Relaxed crystal structures

Mn3NiP2 (Pmc21), relaxed in r2SCAN:
{"group": "Pmc2_1", "cell": {"a": 3.596, "b": 6.905, "c": 6.117}, "sites": [["Mn", "2a", 0, 0.0789, 0], ["Mn", "2a", 0, 0.3162, 0.3888], ["Mn", "2b", 0.5, 0.4186, 0.0549], ["Ni", "2b", 0.5, 0.1846, 0.6717], ["P", "2a", 0, 0.3715, 0.7666], ["P", "2b", 0.5, 0.1225, 0.2937]]}

Mn3NiP2 (P-62m), relaxed in r2SCAN:
{"group": "P-62m", "cell": {"a": 5.984, "c": 7.163}, "sites": [["Ni", "3f", 0.2558, 0, 0], ["Mn", "3g", 0.2505, 0, 0.5], ["Mn", "6i", 0.5904, 0, 0.2436], ["P", "2c", "1/3", "2/3", 0], ["P", "2d", "1/3", "2/3", 0.5], ["P", "2e", 0, 0, 0.2439]]}

MnPtZn2 (Pmmn), relaxed in r2SCAN:
{"group": "Pmmn", "origin": 2, "cell": {"a": 4.429, "b": 5.505, "c": 4.656}, "sites": [["Mn", "2a", 0.25, 0.25, 0.1568], ["Pt", "2b", 0.25, 0.75, 0.1821], ["Zn", "4e", 0.25, 0.5033, 0.673]]}

MnPtZn2 (Fm-3m), relaxed in r2SCAN:
{"group": "Fm-3m", "cell": {"a": 6.083}, "sites": [["Mn", "4a", 0, 0, 0], ["Pt", "4b", 0.5, 0.5, 0.5], ["Zn", "8c", 0.25, 0.25, 0.25]]}

ZrMn4Al8 (I4/mmm), relaxed in r2SCAN:
{"group": "I4/mmm", "cell": {"a": 8.674, "c": 5.159}, "sites": [["Zr", "2a", 0, 0, 0], ["Mn", "8f", 0.25, 0.25, 0.25], ["Al", "8i", 0.338, 0, 0], ["Al", "8j", 0.2798, 0.5, 0]]}
